Relaxed surfaces of Fe7Al12 (P-1)

Miller indices refer to the conventional cell with roughly a = 4.8 Å, b = 6.3 Å, c = 8.8 Å, alpha = 88.5°, beta = 73.9°, gamma = 82.8°. A slab's termination, or an adsorbate's site, needn't be the most stable one. Unless it was free, the lattice is the bulk crystal's, which may come from another functional.

A (10-1) slab with O added as an adsorbate (48 Al, 28 Fe and 1 O atoms, net moment 0.2 μB), relaxed in r2SCAN with the first 38 atoms held:
77
Lattice="6.3629 0 0 -0.6929 11.1277 0 0 0 28.3922" pbc="T T F"
Al 0.803 6.735 6.06
Al 3.622 10.365 6.206
Al 2.021 0.674 6.266
Al 4.956 4.083 6.448
Fe 2.944 5.541 6.364
Al 5.636 8.723 6.865
Al 2.609 3.194 7.158
Al 3.056 7.834 7.327
Fe 5.067 6.353 7.364
Fe 4.196 1.342 7.469
Fe 0.772 4.762 7.534
Fe -0.658 11.062 7.519
Al 0.083 2.342 7.588
Fe 1.519 9.717 7.633
Fe 2.897 5.558 8.758
Al 0.678 6.966 8.809
Al 3.71 10.308 8.803
Al 1.97 0.8 8.895
Al 5.248 4.634 9.183
Al -0.094 9.586 9.492
Al 3.831 2.392 9.688
Al 1.392 3.795 9.755
Al 4.478 7.302 9.789
Fe 2.239 8.657 9.857
Al 5.917 0.811 10.305
Fe 3.558 4.415 11.052
Al 2.121 6.422 11.077
Fe 4.367 9.466 11.074
Fe 1.681 1.812 11.217
Fe 5.766 3.16 11.183
Fe 0.144 7.874 11.201
Al 2.429 10.939 11.169
Al 5.68 5.555 11.837
Al 3.809 2.301 12.405
Fe 2.298 8.742 12.411
Al 0.051 10.086 12.391
Al 1.395 3.926 12.487
Al 4.606 7.808 12.841
Al 0.026 1.575 13.056
Al 3.242 5.454 13.401
Fe 2.336 0.633 13.47
Al 0.826 7.086 13.486
Al 3.898 10.427 13.492
Al 5.321 3.821 14.054
Fe 4.468 1.503 14.695
Fe 5.233 6.222 14.71
Fe 2.956 7.564 14.677
Al 1.528 9.573 14.726
Al 2.502 2.963 14.843
Fe 1.074 4.976 14.828
Fe -0.404 11.047 14.821
Al 5.098 8.584 15.549
Fe 2.408 0.741 16.055
Al 3.234 5.553 16.114
Al 0.161 2.043 16.155
Al 0.801 6.988 16.208
Al 4.041 10.912 16.384
Al 5.777 4.703 16.679
Al 2.672 8.575 16.986
Al 3.965 2.392 17.14
Al 0.229 10.204 17.09
Fe 1.783 3.764 17.195
Al 4.61 7.048 18.146
Fe 2.417 10.726 18.201
Fe 3.888 4.649 18.311
Fe 0.479 8.029 18.426
Fe 4.609 9.451 18.369
Fe 5.987 3.024 18.531
Al 2.067 6.203 18.719
Al 1.688 1.495 18.922
Al 5.384 0.665 18.986
Al -0.318 5.345 19.384
Fe 1.67 3.908 19.58
Al 2.648 8.702 19.617
Al 0.325 10.104 19.688
Al 4.086 2.895 19.931
O 2.488 2.333 20.389

A (10-1) slab (48 Al and 28 Fe atoms), relaxed in r2SCAN with the first 38 atoms held:
76
Lattice="6.3629 0 0 -0.6929 11.1277 0 0 0 28.3922" pbc="T T F"
Al 0.803 6.735 6.06
Al 3.622 10.365 6.206
Al 2.021 0.674 6.266
Al 4.956 4.083 6.448
Fe 2.944 5.541 6.364
Al 5.636 8.723 6.865
Al 2.609 3.194 7.158
Al 3.056 7.834 7.327
Fe 5.067 6.353 7.364
Fe 4.196 1.342 7.469
Fe 0.772 4.762 7.534
Fe -0.658 11.062 7.519
Al 0.083 2.342 7.588
Fe 1.519 9.717 7.633
Fe 2.897 5.558 8.758
Al 0.678 6.966 8.809
Al 3.71 10.308 8.803
Al 1.97 0.8 8.895
Al 5.248 4.634 9.183
Al -0.094 9.586 9.492
Al 3.831 2.392 9.688
Al 1.392 3.795 9.755
Al 4.478 7.302 9.789
Fe 2.239 8.657 9.857
Al 5.917 0.811 10.305
Fe 3.558 4.415 11.052
Al 2.121 6.422 11.077
Fe 4.367 9.466 11.074
Fe 1.681 1.812 11.217
Fe 5.766 3.16 11.183
Fe 0.144 7.874 11.201
Al 2.429 10.939 11.169
Al 5.68 5.555 11.837
Al 3.809 2.301 12.405
Fe 2.298 8.742 12.411
Al 0.051 10.086 12.391
Al 1.395 3.926 12.487
Al 4.606 7.808 12.841
Al 0.026 1.573 13.05
Al 3.24 5.456 13.406
Fe 2.335 0.64 13.479
Al 0.825 7.08 13.487
Al 3.89 10.422 13.502
Al 5.318 3.827 14.057
Fe 4.487 1.508 14.695
Fe 5.231 6.222 14.711
Fe 2.953 7.569 14.676
Al 1.511 9.57 14.724
Al 2.512 2.959 14.818
Fe 1.076 4.967 14.842
Fe -0.425 11.046 14.818
Al 5.078 8.571 15.586
Fe 2.4 0.721 16.039
Al 0.155 2.083 16.106
Al 3.244 5.59 16.141
Al 0.805 6.993 16.203
Al 4.038 10.925 16.404
Al 5.751 4.757 16.718
Al 2.667 8.582 17.001
Al 3.956 2.418 17.091
Fe 1.737 3.832 17.136
Al 0.231 10.202 17.09
Al 4.552 7.041 18.329
Fe 2.422 10.792 18.26
Fe 3.862 4.625 18.36
Fe 0.437 8.046 18.415
Fe 4.598 9.451 18.379
Fe 5.931 3.03 18.528
Al 1.58 1.55 18.567
Al 2.017 6.188 18.731
Al 5.357 0.663 19.032
Fe 1.691 3.842 19.529
Al -0.326 5.292 19.455
Al 2.609 8.71 19.631
Al 0.319 10.147 19.686
Al 3.834 2.657 19.841
